Relaxed structures: Fddd TiSi2(111) on Cmcm Y3Ge4(001)

4 cells of TiSi2(111) on 4 of Y3Ge4(001), with [01-1] along [1-10]; the film is strained by +0.6% and −4.4% in the plane and +1.4% along its normal. The learned potential PET-MAD placed the film on the substrate, for up to three pairs of terminations. DFT then relaxed up to 6 Å on each side of the interface, with the rest of the substrate held and the rest of the film rigid, and the same atoms of each slab alone.

The interface (32 Ge, 64 Si, 32 Ti and 24 Y atoms), relaxed in r2SCAN+rVV10:
152
Lattice="-2.0332 5.3167 0 -14.2324 -5.3167 0 0 0 43.2" pbc="T T F"
Ge -12.198 -0.581 7.496
Ge -8.132 -0.581 7.496
Ge -4.065 -0.581 7.496
Ge -2.032 4.736 7.496
Y -12.199 -3.563 8.597
Y -10.166 1.754 8.597
Y -6.099 1.754 8.597
Y -2.033 1.754 8.597
Ge -14.237 -1.264 8.835
Ge -10.171 -1.264 8.835
Ge -6.104 -1.264 8.835
Ge -4.071 4.052 8.835
Ge -14.229 -2.95 10.758
Ge -10.163 -2.95 10.758
Ge -8.13 2.366 10.758
Ge -4.063 2.366 10.758
Y -12.2 -0.5 10.856
Y -8.134 -0.5 10.856
Y -4.068 -0.5 10.856
Y -2.034 4.817 10.856
Ge -14.232 -1.276 12.809
Ge -10.166 -1.276 12.809
Ge -6.1 -1.276 12.809
Ge -4.066 4.041 12.809
Y -12.199 -3.515 12.984
Y -10.166 1.802 12.984
Y -6.1 1.802 12.984
Y -2.033 1.802 12.984
Ge -12.199 0 14.357
Ge -8.133 0 14.357
Ge -4.066 0 14.357
Ge 0 0 14.357
Y -14.217 -1.796 15.713
Y -10.155 -1.835 15.735
Y -6.1 -1.835 15.739
Y -4.076 3.551 15.715
Ge -12.19 -4.041 15.915
Ge -10.151 1.211 15.934
Ge -6.126 1.248 15.87
Ge -2.092 1.309 15.911
Y -14.274 -4.736 17.835
Ge -6.031 2.951 17.81
Ge -8.134 -2.517 17.939
Ge -12.205 -2.397 17.934
Y -8.075 0.362 17.929
Y -12.217 0.49 17.922
Y -4.175 0.538 17.88
Ge -1.967 3.014 17.893
Y -4 3.782 19.817
Ge -12.338 -4.127 19.865
Ge -2.276 1.438 19.902
Y -7.95 3.001 19.935
Ge -10.131 0.992 20.015
Y -10.246 -1.929 20.132
Y -14.219 -1.717 20.188
Ge -6.139 0.556 20.363
Si -12.303 0.466 21.199
Si -7.971 -0.685 21.461
Si -5.658 2.897 21.792
Si -0.854 1.482 21.885
Si -2.063 4.674 22.103
Si -9.531 2.313 22.302
Si -12.022 -1.667 22.429
Si -4.738 0.808 22.457
Ti -12.567 -4.074 22.553
Ti -3.034 2.535 22.669
Ti -5.648 -1.356 22.795
Ti -10.106 -0.055 22.764
Ti -7.332 1.091 23.415
Ti -9.876 -2.952 23.484
Ti -2.672 -0.31 23.473
Ti -14.402 -1.687 23.558
Si -8.037 -1.263 24.005
Si -12.594 0.037 23.986
Si -5.465 2.709 24.13
Si -0.915 1.362 24.211
Si -12.284 -2.864 24.829
Si -2.602 3.818 24.794
Si -5.177 -0.17 24.884
Si -9.763 1.159 24.867
Si -10.524 -1.167 25.199
Si -15.038 0.138 25.189
Si -3.384 1.489 25.178
Si -8.012 2.837 25.184
Si -7.682 0.015 26.098
Si -12.246 1.331 26.1
Si -5.134 4.011 26.14
Si -14.775 -2.65 26.165
Ti -8.379 -2.344 26.463
Ti -12.931 -1.028 26.451
Ti -1.236 0.291 26.468
Ti -5.827 1.645 26.471
Ti -12.654 -3.865 27.349
Ti -5.538 -1.206 27.349
Ti -10.113 0.123 27.349
Ti -2.997 2.781 27.349
Si -10.828 -2.215 27.713
Si -15.403 -0.886 27.713
Si -3.712 0.443 27.713
Si -8.287 1.772 27.713
Si -7.998 -1.101 28.613
Si -12.573 0.228 28.613
Si -0.882 1.557 28.613
Si -5.457 2.887 28.613
Si -13.331 -2.075 28.956
Si -6.215 0.583 28.956
Si -10.789 1.912 28.956
Si -3.673 4.571 28.956
Si -10.502 -0.963 29.853
Si -15.076 0.366 29.853
Si -3.386 1.695 29.853
Si -7.96 3.025 29.853
Ti -11.215 -3.302 30.22
Ti -4.099 -0.643 30.22
Ti -8.673 0.686 30.22
Ti -1.557 3.344 30.22
Ti -8.386 -2.15 31.088
Ti -12.96 -0.821 31.088
Ti -1.269 0.508 31.088
Ti -5.844 1.838 31.088
Si -13.64 -3.203 31.444
Si -6.524 -0.544 31.444
Si -11.098 0.785 31.444
Si -3.982 3.443 31.444
Si -10.845 -2.018 32.373
Si -15.42 -0.689 32.373
Si -3.729 0.64 32.373
Si -8.304 1.97 32.373
Si -9.044 -0.345 32.729
Si -13.619 0.985 32.729
Si -1.928 2.314 32.729
Si -6.503 3.643 32.729
Si -8.79 -3.174 33.418
Si -13.365 -1.845 33.418
Si -1.674 -0.516 33.418
Si -6.249 0.813 33.418
Ti -14.027 -4.203 34.059
Ti -6.911 -1.545 34.059
Ti -11.486 -0.216 34.059
Ti -4.369 2.443 34.059
Ti -11.147 -3.021 34.813
Ti -4.031 -0.363 34.813
Ti -8.605 0.966 34.813
Ti -1.489 3.624 34.813
Si -9.409 -1.272 35.252
Si -13.984 0.057 35.252
Si -2.293 1.386 35.252
Si -6.868 2.716 35.252
Si -13.297 -2.136 35.755
Si -6.181 0.522 35.755
Si -10.755 1.851 35.755
Si -3.639 4.51 35.755

The strained slab of Fddd TiSi2(111) alone (64 Si and 32 Ti atoms), relaxed in r2SCAN+rVV10:
96
Lattice="-2.0332 5.3167 0 -14.2324 -5.3167 0 0 0 28" pbc="T T F"
Si -8.042 -1.008 6.949
Si -12.616 0.321 6.949
Si -0.925 1.651 6.949
Si -5.5 2.98 6.949
Si -11.96 -1.86 7.562
Si -4.844 0.798 7.562
Si -9.419 2.127 7.562
Si -2.303 4.786 7.562
Ti -12.728 -4.126 7.934
Ti -5.612 -1.467 7.934
Ti -10.187 -0.138 7.934
Ti -3.07 2.52 7.934
Ti -9.855 -2.956 8.695
Ti -14.43 -1.627 8.695
Ti -2.739 -0.298 8.695
Ti -7.314 1.031 8.695
Si -8.027 -1.31 9.304
Si -12.602 0.019 9.304
Si -0.911 1.348 9.304
Si -5.486 2.677 9.305
Si -12.299 -2.832 10.046
Si -5.182 -0.174 10.046
Si -9.757 1.156 10.046
Si -2.641 3.814 10.046
Si -10.522 -1.163 10.4
Si -15.097 0.166 10.4
Si -3.406 1.495 10.4
Si -7.981 2.825 10.4
Si -14.801 -2.647 11.332
Si -7.685 0.012 11.332
Si -12.259 1.341 11.332
Si -5.143 3.999 11.332
Ti -8.369 -2.357 11.677
Ti -12.944 -1.028 11.677
Ti -1.253 0.301 11.677
Ti -5.828 1.63 11.677
Ti -12.669 -3.864 12.567
Ti -5.553 -1.206 12.567
Ti -10.128 0.123 12.567
Ti -3.011 2.781 12.567
Si -10.843 -2.215 12.931
Si -15.418 -0.886 12.931
Si -3.727 0.443 12.931
Si -8.302 1.773 12.931
Si -8.013 -1.101 13.831
Si -12.588 0.228 13.831
Si -0.897 1.558 13.831
Si -5.471 2.887 13.831
Si -13.345 -2.075 14.173
Si -6.229 0.583 14.173
Si -10.804 1.912 14.173
Si -3.688 4.571 14.173
Si -10.517 -0.963 15.071
Si -15.091 0.366 15.071
Si -3.4 1.696 15.071
Si -7.975 3.025 15.071
Ti -11.229 -3.302 15.438
Ti -4.113 -0.643 15.438
Ti -8.688 0.686 15.438
Ti -1.572 3.344 15.438
Ti -8.4 -2.15 16.306
Ti -12.975 -0.821 16.306
Ti -1.284 0.509 16.306
Ti -5.859 1.838 16.306
Si -13.655 -3.202 16.662
Si -6.538 -0.544 16.662
Si -11.113 0.785 16.662
Si -3.997 3.444 16.662
Si -10.86 -2.018 17.591
Si -15.435 -0.689 17.591
Si -3.744 0.641 17.591
Si -8.319 1.97 17.591
Si -11.601 -4.332 17.947
Si -4.484 -1.674 17.947
Si -9.059 -0.345 17.947
Si -1.943 2.314 17.947
Si -8.805 -3.174 18.636
Si -13.38 -1.845 18.636
Si -1.689 -0.516 18.636
Si -6.263 0.813 18.636
Ti -14.042 -4.203 19.277
Ti -6.926 -1.545 19.277
Ti -11.5 -0.216 19.277
Ti -4.384 2.443 19.277
Ti -11.162 -3.021 20.031
Ti -4.045 -0.363 20.031
Ti -8.62 0.966 20.031
Ti -1.504 3.625 20.031
Si -9.424 -1.272 20.47
Si -13.999 0.058 20.47
Si -2.308 1.387 20.47
Si -6.882 2.716 20.47
Si -13.312 -2.136 20.973
Si -6.195 0.522 20.973
Si -10.77 1.852 20.973
Si -3.654 4.51 20.973

The interface (32 Ge, 64 Si, 32 Ti and 24 Y atoms), relaxed in r2SCAN+rVV10:
152
Lattice="-2.0332 5.3167 0 -14.2324 -5.3167 0 0 0 40.96" pbc="T T F"
Ge -14.231 -2.832 6.547
Ge -10.165 -2.832 6.547
Ge -8.132 2.484 6.547
Ge -4.065 2.484 6.547
Y -12.199 -0.603 6.613
Y -8.133 -0.603 6.613
Y -4.066 -0.603 6.613
Y -2.033 4.714 6.613
Ge -14.234 -1.331 8.6
Ge -10.168 -1.331 8.6
Ge -6.101 -1.331 8.6
Ge -4.068 3.986 8.6
Y -12.199 -3.574 8.769
Y -10.166 1.742 8.769
Y -6.099 1.742 8.769
Y -2.033 1.742 8.769
Ge -12.199 -0.043 10.12
Ge -8.133 -0.043 10.12
Ge -4.066 -0.043 10.12
Ge -2.033 5.273 10.12
Y -14.232 -1.802 11.532
Y -10.166 -1.802 11.532
Y -6.1 -1.802 11.532
Y -4.066 3.515 11.532
Ge -12.199 -4.041 11.707
Ge -10.166 1.276 11.707
Ge -6.1 1.276 11.707
Ge -2.033 1.276 11.707
Y -14.232 -4.832 13.711
Ge -12.199 -2.416 13.711
Ge -8.133 -2.416 13.711
Y -12.199 0.485 13.711
Y -8.133 0.484 13.711
Y -4.066 0.484 13.711
Ge -6.1 2.901 13.711
Ge -2.033 2.901 13.711
Ge -12.221 -4.005 15.715
Ge -10.149 1.293 15.736
Ge -6.101 1.315 15.655
Ge -1.981 1.346 15.714
Y -10.18 -1.802 15.84
Y -14.232 -1.733 15.926
Y -4.091 3.587 15.917
Y -6.069 -1.757 15.999
Ge -8.229 0.047 17.022
Ge -12.169 0.139 16.995
Ge -3.994 0.327 16.979
Ge -14.237 -5.135 17.151
Y -6.223 1.331 18.574
Y -2.142 2.179 18.604
Y -12.053 -3.694 18.71
Ge -10.011 -1.499 18.673
Ge -14.029 -1.411 18.883
Y -10.145 1.455 18.856
Ge -5.673 -1.562 18.961
Ge -4.064 4.494 19.045
Si -12.012 -0.867 20.122
Si -0.16 0.392 20.176
Si -7.325 -1.811 20.623
Si -4.469 2.077 20.561
Si -8.077 0.36 20.914
Si -14.86 -2.597 21.084
Si -3.375 -1.131 21.096
Si -12.318 1.375 21.12
Ti -9.754 -1.511 21.297
Ti -14.268 -0.231 21.403
Ti -7.13 2.492 21.417
Ti -2.433 1.031 21.456
Ti -5.417 -0.002 22.14
Ti -2.819 3.916 22.124
Ti -12.447 -2.667 22.218
Ti -9.983 1.389 22.313
Si -14.28 -4.366 22.702
Si -11.783 -0.329 22.714
Si -7.158 -1.668 22.925
Si -4.687 2.296 22.866
Si -10.059 -2.756 23.549
Si -7.541 1.197 23.52
Si -14.6 -1.455 23.552
Si -2.918 -0.144 23.563
Si -9.322 -0.449 23.904
Si -13.85 0.867 23.911
Si -2.124 2.172 23.884
Si -6.752 3.533 23.895
Si -12.119 -1.63 24.811
Si -2.454 4.999 24.806
Si -4.997 1.002 24.862
Si -9.595 2.352 24.884
Ti -13.954 -3.275 25.159
Ti -6.866 -0.59 25.177
Ti -11.438 0.732 25.168
Ti -4.303 3.367 25.173
Ti -9.679 -1.754 26.057
Ti -14.254 -0.425 26.057
Ti -2.563 0.904 26.057
Ti -7.138 2.234 26.057
Si -11.505 -3.403 26.421
Si -4.389 -0.745 26.421
Si -8.963 0.584 26.421
Si -1.847 3.242 26.421
Si -14.335 -4.518 27.32
Si -7.219 -1.859 27.32
Si -11.794 -0.53 27.32
Si -4.678 2.128 27.32
Si -13.577 -2.214 27.663
Si -6.461 0.444 27.663
Si -11.036 1.774 27.663
Si -3.92 4.432 27.663
Si -9.29 -0.668 28.561
Si -13.865 0.661 28.561
Si -2.174 1.99 28.561
Si -6.749 3.319 28.561
Ti -11.119 -2.317 28.928
Ti -15.693 -0.988 28.928
Ti -4.002 0.342 28.928
Ti -8.577 1.671 28.928
Ti -13.948 -3.469 29.796
Ti -6.832 -0.81 29.796
Ti -11.406 0.519 29.796
Ti -4.29 3.177 29.796
Si -8.694 -2.416 30.152
Si -13.268 -1.087 30.152
Si -1.577 0.242 30.152
Si -6.152 1.571 30.152
Si -11.488 -3.601 31.081
Si -4.372 -0.942 31.081
Si -8.946 0.387 31.081
Si -1.83 3.045 31.081
Si -10.748 -1.286 31.437
Si -15.322 0.043 31.437
Si -3.631 1.372 31.437
Si -8.206 2.701 31.437
Si -13.543 -2.444 32.126
Si -6.427 0.214 32.126
Si -11.002 1.543 32.126
Si -3.886 4.202 32.126
Ti -8.306 -1.415 32.767
Ti -12.881 -0.086 32.767
Ti -1.19 1.243 32.767
Ti -5.765 2.572 32.767
Ti -11.187 -2.597 33.521
Ti -15.761 -1.268 33.521
Ti -4.07 0.061 33.521
Ti -8.645 1.39 33.521
Si -12.924 -4.347 33.96
Si -5.808 -1.688 33.96
Si -10.383 -0.359 33.96
Si -3.266 2.299 33.96
Si -13.611 -2.153 34.463
Si -6.495 0.505 34.463
Si -11.07 1.834 34.463
Si -3.953 4.492 34.463

The interface (32 Ge, 64 Si, 32 Ti and 24 Y atoms), relaxed in r2SCAN+rVV10:
152
Lattice="-2.0332 5.3167 0 -14.2324 -5.3167 0 0 0 40.96" pbc="T T F"
Y -12.197 -3.504 6.617
Ge -14.235 -1.364 6.624
Ge -10.169 -1.364 6.624
Ge -6.103 -1.364 6.624
Y -10.164 1.813 6.617
Y -6.098 1.813 6.617
Y -2.031 1.813 6.617
Ge -4.069 3.953 6.624
Ge -14.23 -2.96 8.649
Ge -10.164 -2.96 8.649
Ge -8.131 2.357 8.649
Ge -4.064 2.357 8.649
Y -12.199 -0.568 8.677
Y -8.133 -0.568 8.677
Y -4.066 -0.568 8.677
Y -2.033 4.748 8.677
Ge -14.233 -1.295 10.707
Ge -10.167 -1.295 10.707
Ge -6.1 -1.295 10.707
Ge -4.067 4.021 10.707
Y -12.199 -3.54 10.854
Y -10.166 1.777 10.854
Y -6.099 1.777 10.854
Y -2.033 1.777 10.854
Ge -12.199 0 12.237
Ge -8.133 0 12.237
Ge -4.066 0 12.237
Ge 0 0 12.237
Y -14.232 -1.802 13.611
Y -10.166 -1.802 13.611
Y -6.1 -1.802 13.611
Y -4.066 3.515 13.611
Ge -12.199 -4.041 13.785
Ge -10.166 1.276 13.785
Ge -6.1 1.276 13.785
Ge -2.033 1.276 13.785
Y -8.11 0.502 15.657
Y -14.204 -4.867 15.803
Ge -12.227 -2.396 15.798
Ge -8.209 -2.36 15.786
Y -12.183 0.493 15.758
Y -4.106 0.524 15.807
Ge -6.042 2.946 15.805
Ge -2.025 2.902 15.801
Ge -9.891 1.322 17.644
Ge -12.1 -4.108 17.7
Ge -2.025 1.206 17.657
Ge -6.34 1.242 17.772
Y -6.053 -1.724 17.937
Y -10.296 -1.71 18.011
Y -4.128 3.433 18.34
Y -14.148 -2.091 18.409
Ge -14.1 -5.196 18.866
Ge -12.034 0.463 18.917
Ge -4.164 0.45 18.985
Si -8.374 -2.704 19.667
Ge -7.802 -0.247 19.671
Si -1.992 1.605 20.181
Si -6.533 2.502 20.2
Si -13.97 0.041 20.433
Si -12.256 -2.966 20.98
Si -5.114 -0.398 21.109
Si -9.577 0.78 21.064
Si -2.578 3.695 21.125
Ti -11.633 -0.657 21.313
Ti -14.147 -4.582 21.405
Ti -6.809 -2.122 21.442
Ti -4.346 1.93 21.358
Ti -9.771 -3.227 22.032
Ti -14.334 -1.807 22.199
Ti -2.628 -0.455 22.159
Ti -7.22 0.796 22.161
Si -9.011 -0.944 22.634
Si -1.96 1.878 22.726
Si -6.44 3.134 22.68
Si -13.675 0.55 22.768
Si -11.877 -1.945 23.477
Si -4.761 0.73 23.521
Si -9.354 1.998 23.524
Si -2.248 4.744 23.552
Si -6.532 -0.99 23.84
Si -11.152 0.367 23.833
Si -13.675 -3.572 23.89
Si -4.012 3.053 23.856
Si -9.398 -2.13 24.768
Si -13.962 -0.794 24.782
Si -2.281 0.549 24.776
Si -6.853 1.855 24.765
Ti -11.248 -3.743 25.13
Ti -4.119 -1.1 25.124
Ti -8.698 0.202 25.103
Ti -1.596 2.909 25.138
Ti -14.07 -4.898 26.011
Ti -6.954 -2.239 26.011
Ti -11.528 -0.91 26.011
Ti -4.412 1.748 26.011
Si -13.354 -2.559 26.375
Si -6.238 0.099 26.375
Si -10.813 1.428 26.375
Si -3.697 4.086 26.375
Si -9.069 -1.015 27.274
Si -13.643 0.314 27.274
Si -1.952 1.643 27.274
Si -6.527 2.972 27.274
Si -10.852 -2.699 27.617
Si -15.427 -1.37 27.617
Si -3.736 -0.041 27.617
Si -8.311 1.288 27.617
Si -13.681 -3.812 28.515
Si -6.565 -1.153 28.515
Si -11.14 0.176 28.515
Si -4.023 2.834 28.515
Ti -8.393 -2.802 28.882
Ti -12.968 -1.473 28.882
Ti -1.277 -0.144 28.882
Ti -5.852 1.185 28.882
Ti -11.223 -3.954 29.75
Ti -4.106 -1.296 29.75
Ti -8.681 0.034 29.75
Ti -1.565 2.692 29.75
Si -10.543 -1.572 30.106
Si -15.118 -0.243 30.106
Si -3.427 1.086 30.106
Si -8.002 2.415 30.106
Si -13.337 -2.757 31.035
Si -6.221 -0.098 31.035
Si -10.796 1.231 31.035
Si -3.68 3.889 31.035
Si -8.022 -1.772 31.39
Si -12.597 -0.442 31.39
Si -0.906 0.887 31.39
Si -5.481 2.216 31.39
Si -10.818 -2.929 32.08
Si -15.393 -1.6 32.08
Si -3.702 -0.271 32.08
Si -8.277 1.058 32.08
Ti -12.697 -4.559 32.721
Ti -5.581 -1.901 32.721
Ti -10.156 -0.571 32.721
Ti -3.04 2.087 32.721
Ti -8.461 -3.082 33.475
Ti -13.036 -1.753 33.475
Ti -1.345 -0.424 33.475
Ti -5.92 0.905 33.475
Si -14.774 -3.503 33.914
Si -7.657 -0.845 33.914
Si -12.232 0.485 33.914
Si -5.116 3.143 33.914
Si -10.886 -2.639 34.417
Si -15.461 -1.31 34.417
Si -3.77 0.02 34.417
Si -8.344 1.349 34.417
